Relaxed crystal structures

NpO (Fm-3m), relaxed in r2SCAN:
{"group": "Fm-3m", "cell": {"a": 4.897}, "sites": [["Np", "4a", 0, 0, 0], ["O", "4b", 0.5, 0.5, 0.5]]}

NpRu2Al (Fm-3m), relaxed in r2SCAN:
{"group": "Fm-3m", "cell": {"a": 6.398}, "sites": [["Np", "4a", 0, 0, 0], ["Al", "4b", 0.5, 0.5, 0.5], ["Ru", "8c", 0.25, 0.25, 0.25]]}

NpTc2Al (Fm-3m), relaxed in r2SCAN:
{"group": "Fm-3m", "cell": {"a": 6.401}, "sites": [["Np", "4a", 0, 0, 0], ["Al", "4b", 0.5, 0.5, 0.5], ["Tc", "8c", 0.25, 0.25, 0.25]]}

NpRu2Si (Fm-3m), relaxed in r2SCAN:
{"group": "Fm-3m", "cell": {"a": 6.351}, "sites": [["Np", "4a", 0, 0, 0], ["Si", "4b", 0.5, 0.5, 0.5], ["Ru", "8c", 0.25, 0.25, 0.25]]}

NpOs2Al (Fm-3m), relaxed in r2SCAN:
{"group": "Fm-3m", "cell": {"a": 6.435}, "sites": [["Np", "4a", 0, 0, 0], ["Al", "4b", 0.5, 0.5, 0.5], ["Os", "8c", 0.25, 0.25, 0.25]]}

LiThIr2 (Fm-3m), no spin, relaxed in r2SCAN:
{"group": "Fm-3m", "cell": {"a": 6.652}, "sites": [["Th", "4a", 0, 0, 0], ["Li", "4b", 0.5, 0.5, 0.5], ["Ir", "8c", 0.25, 0.25, 0.25]]}

UO3 (Fm-3m), relaxed in r2SCAN:
{"group": "Fm-3m", "cell": {"a": 5.365}, "sites": [["U", "4a", 0, 0, 0], ["O", "4b", 0.5, 0.5, 0.5], ["O", "8c", 0.25, 0.25, 0.25]]}

NpCo2Al (Fm-3m), relaxed in r2SCAN:
{"group": "Fm-3m", "cell": {"a": 6.257}, "sites": [["Np", "4a", 0, 0, 0], ["Al", "4b", 0.5, 0.5, 0.5], ["Co", "8c", 0.25, 0.25, 0.25]]}

NpRh2Al (I4/mmm), relaxed in r2SCAN:
{"group": "I4/mmm", "cell": {"a": 4.485, "c": 6.819}, "sites": [["Np", "2a", 0, 0, 0], ["Rh", "4d", 0, 0.5, 0.25], ["Al", "2b", 0, 0, 0.5]]}

NpTe (Fm-3m), relaxed in r2SCAN:
{"group": "Fm-3m", "cell": {"a": 6.312}, "sites": [["Np", "4a", 0, 0, 0], ["Te", "4b", 0.5, 0.5, 0.5]]}
